Relaxed surfaces of Ca2OCl2 (P21/c)

Miller indices refer to the conventional cell with roughly a = 8.7 Å, b = 7.0 Å, c = 7.0 Å, beta = 99.5°. A slab's termination, or an adsorbate's site, needn't be the most stable one. Unless it was free, the lattice is the bulk crystal's, which may come from another functional.

A (100) slab (16 Ca, 16 Cl and 8 O atoms), relaxed in r2SCAN:
40
Lattice="6.8887 0 0 0 7.0054 0 0 0 31.658" pbc="T T F"
Cl 5.874 0.887 7.55
Cl 4.459 4.389 7.55
Ca 3.523 1.996 8.387
Ca 6.81 5.498 8.387
Cl 1.122 3.163 9.336
Cl 2.322 6.666 9.336
O 4.24 2.459 10.307
O 6.093 5.962 10.307
Ca 6.121 1.237 10.54
Ca 4.212 4.74 10.54
Ca 2.645 2.224 11.897
Ca 0.799 5.727 11.897
O 0.783 0.987 12.173
O 2.662 4.49 12.173
Cl 4.508 0.322 13.04
Cl 5.825 3.825 13.04
Ca 6.845 1.479 14.09
Ca 3.488 4.982 14.09
Cl 2.384 2.561 14.935
Cl 1.061 6.064 14.935
Cl 5.828 1.472 16.724
Cl 4.505 4.975 16.724
Ca 3.401 2.554 17.568
Ca 0.044 6.057 17.568
Cl 2.381 0.209 18.618
Cl 1.064 3.711 18.618
O 4.227 3.046 19.485
O 6.106 6.549 19.485
Ca 6.089 1.809 19.761
Ca 4.244 5.312 19.761
Ca 2.677 2.796 21.118
Ca 0.767 6.299 21.118
O 0.796 1.574 21.351
O 2.648 5.077 21.351
Cl 4.566 0.87 22.322
Cl 5.767 4.373 22.322
Ca 0.079 2.038 23.271
Ca 3.365 5.54 23.271
Cl 2.43 3.147 24.108
Cl 1.015 6.649 24.108
